Relaxed structures from a DFT study of F on C's site next to P on C's site in SiC (P63mc)

They can include metastable forms and reference structures, such as a clean host or a free molecule. Learned potentials proposed many of the starting structures, and made any amorphous part.

A periodic cell (C198FPSi200, charge +1, net moment 1 μB), relaxed in DD-r2SCAN (15.1% exact exchange):
400
Lattice="15.3472 0 0 -7.6736 13.2911 0 0 0 20.0951" pbc="T T T"
Si 0.001 5.315 -0.002
C 3.086 0.01 1.844
C 15.329 0.014 1.842
C -4.592 7.968 1.848
C 7.672 7.956 1.84
C -6.137 10.64 1.849
C 6.109 10.647 1.827
C 6.141 -0.001 1.879
C 9.206 0 1.882
C 12.271 0.004 1.874
C -1.537 2.661 1.88
C 1.536 2.655 1.883
C 4.605 2.655 1.883
C 7.674 2.656 1.88
C 10.742 2.657 1.88
C -3.068 5.315 1.88
C 0.003 5.313 1.883
C 3.071 5.313 1.884
C 6.138 5.305 1.87
C 9.211 5.306 1.864
C -1.53 7.973 1.879
C 1.536 7.973 1.881
C 4.598 7.976 1.868
C -3.058 10.634 1.861
C 0.001 10.632 1.881
C 3.064 10.634 1.877
Si -4.577 9.734 2.447
Si 7.63 9.748 2.375
Si -6.14 12.458 2.415
Si -0.004 1.777 2.504
Si 3.072 1.769 2.508
Si 6.14 1.769 2.509
Si 9.208 1.771 2.509
Si 12.276 1.774 2.506
Si -1.533 4.43 2.51
Si 1.537 4.426 2.513
Si 4.604 4.424 2.509
Si 7.675 4.427 2.501
Si 10.747 4.427 2.504
Si -3.06 7.085 2.503
Si 0.005 7.084 2.508
Si 3.068 7.085 2.507
Si 6.121 7.074 2.466
Si 9.23 7.076 2.455
Si -1.528 9.743 2.505
Si 1.533 9.745 2.508
Si 4.595 9.749 2.493
Si -3.067 12.405 2.496
Si 0 12.403 2.509
Si 3.066 12.406 2.507
Si 6.132 12.411 2.484
C 7.618 9.758 4.223
C 9.239 7.079 4.345
C -4.601 9.749 4.348
C -6.147 12.459 4.271
C -0.004 1.769 4.4
C 3.07 1.75 4.407
C 6.141 1.766 4.401
C 9.209 1.772 4.401
C 12.277 1.774 4.397
C -1.533 4.431 4.401
C 1.541 4.419 4.405
C 4.609 4.421 4.404
C 7.678 4.429 4.396
C 10.747 4.431 4.398
C -3.066 7.093 4.397
C 0.008 7.08 4.398
C 3.076 7.084 4.401
C 6.126 7.078 4.363
C -1.535 9.741 4.397
C 1.534 9.742 4.399
C 4.599 9.749 4.393
C -3.07 12.398 4.39
C -0.001 12.401 4.401
C 3.067 12.405 4.4
C 6.132 12.409 4.382
Si 9.172 10.662 4.557
Si 7.685 7.991 4.749
Si 9.205 0 5.023
Si 12.27 0.006 5.018
Si 1.537 2.642 5.026
Si 4.602 2.642 5.023
Si -1.536 2.659 5.022
Si 7.674 2.653 5.021
Si 10.744 2.657 5.02
Si -3.066 5.318 5.023
Si 0.007 5.308 5.023
Si 3.075 5.308 5.025
Si 6.145 5.308 5.014
Si 9.214 5.31 5.01
Si -4.595 7.984 5.015
Si -1.521 7.968 5.019
Si 1.538 7.969 5.02
Si 4.602 7.98 5.014
Si -3.063 10.636 5.018
Si 0.001 10.629 5.022
Si 3.062 10.635 5.021
Si 6.125 10.647 4.994
Si -4.613 13.257 5.014
Si -1.536 13.285 5.021
Si 7.666 13.286 5.004
F 8.917 10.796 6.141
C 9.203 0.001 6.908
C 12.263 0.02 6.904
C 1.54 2.624 6.912
C 4.588 2.617 6.908
C -1.534 2.66 6.906
C 7.674 2.655 6.907
C 10.749 2.655 6.905
C -3.06 5.315 6.909
C 0.015 5.298 6.907
C 3.079 5.304 6.91
C 6.137 5.303 6.908
C 9.239 5.293 6.904
C -4.523 7.978 6.906
C -1.485 7.952 6.903
C 1.54 7.964 6.905
C 4.581 7.976 6.909
P 7.818 8.139 6.91
C -3.012 10.609 6.901
C 0.015 10.625 6.908
C 3.059 10.634 6.908
C 6.093 10.686 6.904
C -4.653 13.159 6.915
C -1.539 13.28 6.906
C 7.658 13.281 6.907
Si 1.53 0.841 7.549
Si 4.576 0.826 7.538
Si 7.666 0.882 7.537
Si 10.734 0.893 7.537
Si 13.802 0.895 7.539
Si 0.009 3.528 7.538
Si 3.066 3.525 7.539
Si 6.125 3.511 7.539
Si 9.223 3.523 7.537
Si 12.281 3.545 7.538
Si -1.515 6.187 7.538
Si 1.542 6.192 7.538
Si 4.604 6.2 7.549
Si 10.763 6.21 7.548
Si -2.986 8.84 7.532
Si 0.021 8.854 7.538
Si 3.044 8.861 7.539
Si -1.512 11.513 7.537
Si 1.531 11.522 7.538
Si 4.566 11.558 7.539
Si 7.702 6.052 7.604
Si 5.968 8.982 7.62
Si 9.616 9.167 7.743
Si -4.56 11.353 7.669
Si 7.54 11.586 7.69
C 1.529 0.874 9.442
C 4.597 0.878 9.429
C 7.669 0.886 9.426
C 10.738 0.891 9.428
C 13.805 0.896 9.432
C 0.002 3.541 9.428
C 3.068 3.539 9.428
C 6.135 3.541 9.427
C 9.209 3.546 9.427
C 12.276 3.549 9.428
C -1.529 6.2 9.428
C 1.538 6.2 9.428
C 4.607 6.206 9.436
C 10.745 6.212 9.438
C -3.056 8.861 9.432
C 0.006 8.859 9.429
C 3.066 8.862 9.43
C -1.532 11.515 9.43
C 1.53 11.521 9.428
C 4.588 11.528 9.433
C 7.677 6.191 9.46
C 6.116 8.887 9.476
C 9.242 8.883 9.537
C -4.588 11.527 9.522
C 7.628 11.546 9.541
Si 9.204 0.002 10.05
Si 4.6 2.652 10.049
Si -0.017 0.029 10.098
Si 3.07 0.009 10.082
Si 12.271 0.009 10.056
Si -1.537 2.665 10.053
Si 1.533 2.654 10.053
Si 7.673 2.657 10.05
Si 10.744 2.66 10.052
Si -3.064 5.319 10.053
Si 0.004 5.312 10.051
Si 3.068 5.312 10.052
Si 6.131 5.308 10.067
Si 9.222 5.312 10.07
Si -4.576 7.973 10.1
Si -1.523 7.97 10.056
Si 1.534 7.971 10.054
Si 4.588 7.973 10.076
Si 7.677 7.985 10.063
Si -3.051 10.628 10.086
Si 0.001 10.631 10.053
Si 3.059 10.636 10.056
Si -6.145 10.663 10.129
Si 6.102 10.655 10.116
Si -1.537 13.287 10.051
C 6.137 0 11.934
C 9.206 0.002 11.932
C 12.275 0.004 11.938
C -1.536 2.663 11.936
C 1.535 2.66 11.937
C 4.604 2.657 11.933
C 7.673 2.659 11.932
C 10.743 2.661 11.934
C -3.067 5.319 11.936
C 0.002 5.316 11.934
C 3.07 5.315 11.934
C 6.137 5.315 11.941
C 9.212 5.317 11.944
C -1.529 7.973 11.939
C 1.536 7.973 11.936
C 4.598 7.973 11.949
C 7.671 7.978 11.942
C 0 10.632 11.935
C 3.065 10.633 11.937
C -0.004 0.017 11.968
C 3.068 0.009 11.958
C -4.59 7.973 11.966
C -6.144 10.647 11.989
C -3.061 10.629 11.958
C 6.124 10.636 11.977
Si -0.001 1.785 12.578
Si 3.069 1.778 12.573
Si 6.138 1.772 12.561
Si 9.208 1.773 12.561
Si 12.277 1.777 12.564
Si -1.533 4.433 12.564
Si 1.535 4.431 12.564
Si 4.602 4.428 12.565
Si 7.674 4.429 12.566
Si 10.748 4.431 12.567
Si -3.059 7.086 12.578
Si 0.003 7.086 12.565
Si 3.065 7.084 12.57
Si 6.136 7.088 12.57
Si 9.211 7.09 12.572
Si -1.528 9.743 12.574
Si 1.532 9.746 12.565
Si 4.592 9.745 12.583
Si 7.667 9.75 12.587
Si -4.6 9.75 12.586
Si -6.141 12.421 12.593
Si -3.068 12.408 12.573
Si -0.001 12.405 12.562
Si 3.066 12.407 12.564
Si 6.133 12.415 12.582
C 6.138 1.773 14.45
C 9.208 1.773 14.45
C -0.001 1.781 14.461
C 3.069 1.778 14.458
C 12.277 1.776 14.452
C -1.534 4.433 14.452
C 1.535 4.432 14.452
C 4.603 4.431 14.452
C 7.674 4.43 14.451
C 10.745 4.432 14.453
C -3.064 7.087 14.461
C 0.002 7.088 14.453
C 3.067 7.086 14.455
C 6.137 7.089 14.455
C 9.208 7.09 14.456
C -4.602 9.748 14.466
C -1.531 9.744 14.459
C 1.533 9.745 14.452
C 4.597 9.745 14.463
C 7.669 9.747 14.466
C -6.14 12.413 14.471
C -3.069 12.407 14.458
C 0 12.405 14.45
C 3.067 12.406 14.451
C 6.136 12.41 14.463
Si -0.003 0.008 15.079
Si 3.071 0.006 15.077
Si 6.14 0.001 15.071
Si 9.207 0.001 15.07
Si 12.273 0.005 15.072
Si -1.536 2.664 15.075
Si 1.535 2.664 15.077
Si 4.604 2.66 15.073
Si 7.673 2.658 15.07
Si 10.743 2.659 15.071
Si -3.067 5.316 15.075
Si 0.001 5.317 15.074
Si 3.068 5.316 15.074
Si 6.137 5.315 15.071
Si 9.209 5.316 15.07
Si -4.601 7.974 15.075
Si -1.53 7.973 15.077
Si 1.534 7.974 15.074
Si 4.6 7.973 15.075
Si 7.672 7.974 15.075
Si -6.14 10.636 15.077
Si -3.065 10.634 15.075
Si 0.001 10.633 15.073
Si 3.064 10.634 15.074
Si 6.133 10.635 15.076
C -0.003 0.005 16.957
C 3.072 0.004 16.956
C 6.141 0.001 16.952
C 9.207 0.001 16.953
C 12.273 0.004 16.951
C -1.537 2.662 16.955
C 1.535 2.662 16.957
C 4.605 2.66 16.954
C 7.673 2.658 16.952
C 10.742 2.659 16.954
C -3.068 5.316 16.956
C 0.001 5.317 16.957
C 3.069 5.316 16.956
C 6.137 5.314 16.952
C 9.209 5.314 16.951
C -4.602 7.973 16.954
C -1.531 7.973 16.957
C 1.534 7.974 16.956
C 4.601 7.973 16.955
C 7.672 7.972 16.953
C -6.139 10.635 16.955
C -3.066 10.634 16.954
C 0.001 10.633 16.955
C 3.064 10.634 16.953
C 6.134 10.635 16.955
Si 1.535 0.89 17.578
Si 4.609 0.889 17.577
Si 7.674 0.887 17.581
Si 10.739 0.888 17.58
Si 13.806 0.891 17.576
Si -0.001 3.545 17.584
Si 3.07 3.545 17.584
Si 6.139 3.543 17.579
Si 9.208 3.542 17.578
Si 12.276 3.545 17.583
Si -1.533 6.202 17.584
Si 1.535 6.202 17.584
Si 4.603 6.201 17.58
Si 7.673 6.197 17.572
Si 10.744 6.199 17.576
Si -3.065 8.861 17.576
Si 0.001 8.861 17.583
Si 3.067 8.862 17.58
Si 6.135 8.86 17.573
Si 9.209 8.86 17.571
Si -4.601 11.521 17.573
Si -1.531 11.521 17.579
Si 1.532 11.521 17.582
Si 4.596 11.524 17.572
Si 7.671 11.522 17.572
C 1.535 0.888 19.464
C 4.612 0.89 19.462
C 7.674 0.886 19.471
C 10.738 0.888 19.47
C 13.803 0.892 19.461
C 0 3.544 19.474
C 3.07 3.543 19.474
C 6.139 3.541 19.469
C 9.207 3.54 19.466
C 12.276 3.545 19.472
C -1.533 6.201 19.473
C 1.536 6.202 19.474
C 4.603 6.201 19.47
C 7.673 6.192 19.457
C 10.744 6.198 19.463
C -3.064 8.861 19.463
C 0.002 8.861 19.473
C 3.067 8.863 19.468
C 6.135 8.86 19.458
C 9.21 8.858 19.458
C -4.598 11.522 19.458
C -1.53 11.522 19.467
C 1.532 11.521 19.471
C 4.591 11.526 19.455
C 7.67 11.522 19.457
Si 3.079 0.007 20.065
Si 6.142 0.001 20.088
Si 9.206 0.001 20.091
Si 12.271 0.004 20.083
Si 15.337 0.009 20.063
Si -1.537 2.66 20.09
Si 1.535 2.658 20.091
Si 4.605 2.657 20.091
Si 7.674 2.656 20.089
Si 10.742 2.658 20.09
Si -3.068 5.315 20.089
Si 3.069 5.315 20.093
Si 6.138 5.31 20.08
Si 9.209 5.309 20.076
Si -4.597 7.971 20.064
Si -1.531 7.973 20.089
Si 1.535 7.974 20.091
Si 4.599 7.975 20.078
Si 7.672 7.963 20.055
Si -6.135 10.636 20.056
Si -3.062 10.635 20.073
Si 0.001 10.633 20.09
Si 3.064 10.635 20.086
Si 6.122 10.641 20.052

A periodic cell (C198FPSi200), relaxed in DD-r2SCAN (15.1% exact exchange):
400
Lattice="15.3472 0 0 -7.6736 13.2911 0 0 0 20.0951" pbc="T T T"
Si 1.535 2.654 0.001
Si 13.812 2.656 -0.001
Si 0.001 5.312 0.001
Si 3.069 5.311 0
C 3.09 0.007 1.84
C 15.33 0.008 1.841
C -4.589 7.954 1.829
C 7.671 7.951 1.836
C -3.043 10.635 1.841
C 6.112 10.641 1.828
C 1.536 2.648 1.887
C 4.606 2.651 1.884
C 7.676 2.653 1.88
C 10.744 2.653 1.88
C 13.813 2.653 1.884
C -3.066 5.309 1.878
C 0.003 5.307 1.885
C 3.07 5.307 1.885
C 6.138 5.301 1.868
C 9.212 5.302 1.861
C -1.528 7.968 1.875
C 1.536 7.968 1.881
C 4.597 7.971 1.867
C -6.13 10.633 1.85
C 0.007 10.63 1.878
C 3.067 10.63 1.878
C -1.528 13.288 1.876
C 1.536 13.288 1.882
C 4.601 13.289 1.877
Si -4.551 9.718 2.417
Si 7.63 9.739 2.38
Si -6.137 12.457 2.413
Si -0.003 1.765 2.514
Si 3.074 1.763 2.513
Si 6.142 1.766 2.511
Si 9.21 1.768 2.511
Si 12.278 1.768 2.511
Si -1.533 4.423 2.515
Si 1.536 4.419 2.517
Si 4.604 4.419 2.511
Si 7.676 4.424 2.502
Si 10.747 4.424 2.506
Si -3.06 7.079 2.503
Si 0.003 7.079 2.511
Si 3.067 7.079 2.509
Si 6.12 7.069 2.468
Si 9.231 7.074 2.455
Si -1.521 9.739 2.501
Si 1.537 9.741 2.51
Si 4.598 9.743 2.498
Si -3.063 12.4 2.493
Si 0.004 12.4 2.511
Si 3.069 12.401 2.51
Si 6.136 12.404 2.492
C 7.63 9.753 4.23
C 9.237 7.078 4.338
C -4.555 9.728 4.28
C -6.139 12.447 4.263
C -0.002 1.746 4.411
C 3.072 1.74 4.41
C 6.143 1.764 4.401
C 9.211 1.768 4.401
C 12.278 1.766 4.399
C -1.535 4.42 4.404
C 1.538 4.408 4.408
C 4.606 4.414 4.404
C 7.677 4.427 4.395
C 10.746 4.427 4.397
C -3.067 7.087 4.392
C 0.004 7.074 4.399
C 3.071 7.075 4.401
C 6.121 7.072 4.358
C -1.522 9.737 4.39
C 1.54 9.737 4.399
C 4.606 9.741 4.395
C -3.063 12.396 4.384
C 0.004 12.398 4.401
C 3.07 12.399 4.401
C 6.136 12.397 4.387
Si -6.13 10.636 4.477
Si 7.682 7.981 4.769
Si 1.536 2.628 5.034
Si 4.601 2.635 5.026
Si 13.815 2.645 5.029
Si 7.676 2.652 5.022
Si 10.746 2.654 5.021
Si -3.068 5.318 5.025
Si 0.003 5.301 5.026
Si 3.07 5.3 5.027
Si 6.141 5.304 5.016
Si 9.213 5.314 5.011
Si -4.598 7.993 5.018
Si -1.528 7.965 5.021
Si 1.534 7.963 5.022
Si 4.599 7.971 5.016
Si -3.051 10.632 5.008
Si 0.008 10.625 5.024
Si 3.069 10.628 5.025
Si 6.136 10.637 5.013
Si -4.608 13.243 5.023
Si -1.531 13.282 5.023
Si 1.536 13.287 5.025
Si 4.604 13.288 5.023
Si 7.678 13.252 5.029
F -6.157 10.699 6.062
C 9.21 0 6.909
C 12.271 0.008 6.907
C 1.536 2.606 6.918
C 4.587 2.611 6.91
C 13.818 2.637 6.911
C 7.677 2.656 6.907
C 10.751 2.653 6.905
C -3.073 5.325 6.91
C 0.005 5.293 6.909
C 3.068 5.293 6.911
C 6.124 5.288 6.907
C 9.234 5.294 6.9
C -4.587 8.044 6.895
C -1.509 7.959 6.905
C 1.526 7.959 6.906
C 4.558 7.96 6.908
P 7.805 8.117 6.919
C -2.976 10.626 6.884
C 0.029 10.624 6.907
C 3.062 10.629 6.91
C 6.086 10.665 6.91
C -4.636 13.152 6.927
C 7.688 13.195 6.93
C -1.528 13.285 6.907
Si 4.578 0.822 7.54
Si 7.673 0.885 7.536
Si 10.744 0.89 7.538
Si 13.831 0.85 7.541
Si 0.006 3.517 7.539
Si 3.061 3.513 7.54
Si 6.122 3.507 7.538
Si 9.227 3.531 7.534
Si 12.282 3.545 7.537
Si -1.527 6.194 7.534
Si 1.533 6.186 7.537
Si 4.594 6.189 7.547
Si 10.738 6.262 7.532
Si -3.035 8.862 7.523
Si 0.005 8.853 7.536
Si 3.035 8.855 7.538
Si -1.496 11.515 7.529
Si 1.54 11.518 7.538
Si 4.581 11.544 7.539
Si 1.532 0.809 7.556
Si 7.69 6.051 7.594
Si 5.956 8.959 7.609
Si 9.49 9.405 7.745
Si -4.51 11.34 7.701
Si 7.65 11.397 7.733
C 4.601 0.885 9.433
C 7.672 0.89 9.427
C 10.739 0.894 9.428
C 13.804 0.898 9.435
C -0.001 3.542 9.43
C 3.066 3.539 9.43
C 6.136 3.545 9.428
C 9.209 3.553 9.426
C 12.273 3.557 9.427
C -1.534 6.206 9.426
C 1.533 6.2 9.428
C 4.602 6.205 9.435
C 10.736 6.231 9.429
C -3.062 8.875 9.43
C 0.001 8.861 9.428
C 3.059 8.861 9.431
C -1.528 11.52 9.429
C 1.531 11.523 9.429
C 4.584 11.528 9.436
C 1.527 0.875 9.453
C 7.672 6.199 9.456
C 6.105 8.891 9.473
C 9.228 8.924 9.538
C -4.58 11.554 9.556
C 7.607 11.562 9.593
Si 6.138 0 10.049
Si 9.206 0.004 10.048
Si -1.541 2.667 10.049
Si 4.602 2.656 10.049
Si 7.674 2.662 10.047
Si 10.743 2.665 10.048
Si -3.075 5.331 10.043
Si -0.003 5.315 10.047
Si -1.535 7.98 10.049
Si 7.677 8.006 10.049
Si 3.074 0.022 10.096
Si 12.273 0.008 10.054
Si 15.322 0.029 10.107
Si 1.53 2.652 10.054
Si 3.065 5.312 10.05
Si 6.132 5.315 10.063
Si 9.218 5.325 10.06
Si -4.597 8.002 10.075
Si 1.528 7.972 10.051
Si 4.585 7.976 10.073
Si -3.054 10.638 10.092
Si 0 10.634 10.05
Si 3.059 10.637 10.054
Si 6.099 10.661 10.124
Si -6.157 10.686 10.15
C 6.138 0.004 11.935
C 9.207 0.004 11.932
C 12.275 0.006 11.939
C -1.538 2.667 11.936
C 1.533 2.665 11.941
C 4.603 2.663 11.935
C 7.673 2.663 11.931
C 10.742 2.664 11.932
C -3.072 5.325 11.931
C -0.002 5.319 11.932
C 3.067 5.317 11.934
C 6.135 5.32 11.941
C 9.211 5.323 11.939
C -1.533 7.977 11.936
C 1.532 7.974 11.935
C 4.594 7.975 11.95
C 7.668 7.984 11.939
C 0 10.634 11.936
C 3.064 10.634 11.939
C -0.005 0.027 11.982
C 3.069 0.021 11.973
C -4.595 7.983 11.957
C -3.058 10.634 11.967
C 6.117 10.635 11.988
C -6.142 10.658 12.011
Si -0.004 1.791 12.582
Si 3.068 1.786 12.579
Si 6.138 1.776 12.56
Si 9.208 1.776 12.559
Si 12.276 1.779 12.562
Si -1.539 4.437 12.559
Si 1.532 4.434 12.563
Si 4.601 4.433 12.564
Si 7.674 4.434 12.561
Si 10.745 4.436 12.562
Si -3.067 7.093 12.569
Si -0.002 7.089 12.561
Si 3.063 7.086 12.568
Si 6.137 7.094 12.566
Si 9.209 7.099 12.564
Si -1.529 9.746 12.574
Si 1.531 9.747 12.563
Si 4.59 9.746 12.585
Si -4.601 9.755 12.588
Si 7.666 9.755 12.589
Si -6.142 12.431 12.603
Si -3.069 12.413 12.576
Si -0.001 12.407 12.56
Si 3.066 12.408 12.562
Si 6.134 12.417 12.584
C 6.138 1.776 14.45
C 9.208 1.775 14.449
C -1.536 4.435 14.45
C 7.673 4.433 14.449
C -0.002 1.786 14.467
C 3.068 1.784 14.464
C 12.277 1.777 14.452
C 1.533 4.435 14.453
C 4.602 4.434 14.452
C 10.744 4.433 14.45
C -3.066 7.09 14.457
C 0 7.089 14.451
C 3.066 7.087 14.455
C 6.136 7.091 14.454
C 9.207 7.092 14.453
C -1.53 9.746 14.46
C 1.533 9.746 14.452
C 4.595 9.745 14.467
C 7.669 9.749 14.47
C -4.601 9.75 14.47
C -6.14 12.419 14.481
C -3.068 12.41 14.462
C 0 12.406 14.45
C 3.067 12.406 14.452
C 6.135 12.412 14.468
Si -0.004 0.011 15.082
Si 3.072 0.01 15.08
Si 6.141 0.004 15.07
Si 9.207 0.002 15.069
Si 12.273 0.006 15.073
Si -1.538 2.666 15.075
Si 1.534 2.667 15.08
Si 4.605 2.664 15.074
Si 7.673 2.66 15.068
Si 10.743 2.661 15.069
Si -3.068 5.318 15.071
Si -0.001 5.319 15.072
Si 3.067 5.317 15.073
Si 6.137 5.318 15.069
Si 9.208 5.318 15.066
Si -4.602 7.976 15.072
Si -1.532 7.974 15.074
Si 1.532 7.974 15.072
Si 4.599 7.973 15.075
Si 7.671 7.975 15.073
Si -6.14 10.639 15.077
Si -3.065 10.636 15.075
Si 0.002 10.634 15.072
Si 3.063 10.634 15.074
Si 6.132 10.636 15.077
C 9.209 5.314 16.947
C -0.004 0.006 16.96
C 3.073 0.005 16.959
C 6.143 0.003 16.951
C 9.208 0.001 16.953
C 12.273 0.004 16.952
C -1.537 2.662 16.957
C 1.535 2.662 16.96
C 4.606 2.661 16.955
C 7.674 2.658 16.951
C 10.743 2.659 16.953
C -3.067 5.315 16.953
C 0 5.316 16.956
C 3.068 5.315 16.957
C 6.137 5.314 16.951
C -4.602 7.972 16.952
C -1.531 7.972 16.955
C 1.534 7.973 16.955
C 4.601 7.972 16.955
C 7.672 7.972 16.953
C -6.139 10.635 16.956
C -3.064 10.635 16.954
C 0.003 10.633 16.954
C 3.065 10.634 16.954
C 6.134 10.635 16.956
Si 1.535 0.89 17.58
Si 4.611 0.89 17.577
Si 7.676 0.887 17.58
Si 10.74 0.888 17.581
Si 13.806 0.891 17.578
Si -0.001 3.545 17.586
Si 3.07 3.544 17.586
Si 6.14 3.543 17.58
Si 9.208 3.542 17.577
Si 12.277 3.544 17.583
Si -1.534 6.201 17.582
Si 1.534 6.201 17.584
Si 4.603 6.2 17.581
Si 7.673 6.197 17.571
Si 10.744 6.197 17.572
Si -3.065 8.86 17.573
Si 0.001 8.861 17.582
Si 3.067 8.861 17.58
Si 6.135 8.859 17.573
Si 9.209 8.859 17.57
Si -4.6 11.521 17.572
Si -1.529 11.522 17.576
Si 1.534 11.521 17.582
Si 4.597 11.523 17.574
Si 7.672 11.521 17.573
C 1.536 0.886 19.465
C 4.615 0.888 19.461
C 7.677 0.885 19.47
C 10.74 0.886 19.471
C 13.804 0.889 19.462
C 0 3.541 19.476
C 3.071 3.54 19.476
C 6.14 3.538 19.469
C 9.209 3.537 19.465
C 12.278 3.541 19.473
C -1.533 6.198 19.472
C 1.535 6.199 19.474
C 4.603 6.198 19.47
C 7.674 6.189 19.455
C 10.745 6.191 19.456
C -3.062 8.858 19.457
C 0.003 8.859 19.471
C 3.067 8.86 19.468
C 6.135 8.857 19.458
C 9.21 8.855 19.455
C -4.596 11.519 19.456
C -1.524 11.522 19.46
C 1.535 11.519 19.471
C 4.593 11.524 19.456
C 7.671 11.519 19.458
Si 3.082 0.005 20.065
Si 6.145 0 20.087
Si 9.209 -0.001 20.093
Si 12.273 0.001 20.087
Si 15.337 0.006 20.065
Si 4.606 2.655 20.093
Si 7.675 2.654 20.09
Si 10.743 2.655 20.091
Si -3.067 5.311 20.089
Si 6.138 5.307 20.081
Si 9.21 5.306 20.076
Si -4.596 7.963 20.055
Si -1.531 7.971 20.087
Si 1.535 7.971 20.092
Si 4.599 7.972 20.08
Si 7.672 7.96 20.055
Si -6.133 10.632 20.056
Si -3.054 10.634 20.064
Si 0.004 10.632 20.089
Si 3.067 10.632 20.088
Si 6.123 10.638 20.055
